Relaxed point defects in SrCo2Al9 (P6/mmm)

Each is one defect in a periodic cell, named by the atoms that it adds and removes. Nearby atoms may have rearranged, and its site needn't be the most stable one. Unless it was free, the lattice is the bulk crystal's, which may come from another functional.

One interstitial H atom (Al18Co4HSr2), relaxed in r2SCAN with the lattice free:
25
Lattice="0 0 7.8347 3.98 6.804 0 -3.9025 6.7593 0" pbc="T T T"
Al -1.86 3.27 0.023
Al 0.083 2.874 1.942
Al -1.328 5.278 1.942
Al 1.457 5.299 1.942
Al -1.295 8.216 1.942
Al 1.492 8.194 1.942
Al 0.115 10.617 1.942
Al -1.86 3.27 3.862
Co 0.046 4.488 3.91
Sr -3.829 6.68 3.906
Al 0.085 6.759 3.886
Co 0.113 9.032 3.91
Al -1.874 10.134 3.886
Al 0.074 2.865 5.86
H -2.985 5.219 5.86
Al -1.174 5.321 5.86
Al 1.508 5.285 5.86
Al -1.309 8.165 5.86
Al 1.503 8.197 5.86
Al 0.001 10.506 5.86
Co 0.046 4.488 7.81
Sr -3.829 6.68 7.814
Al 0.085 6.759 7.834
Co 0.113 9.032 7.81
Al -1.874 10.134 7.834
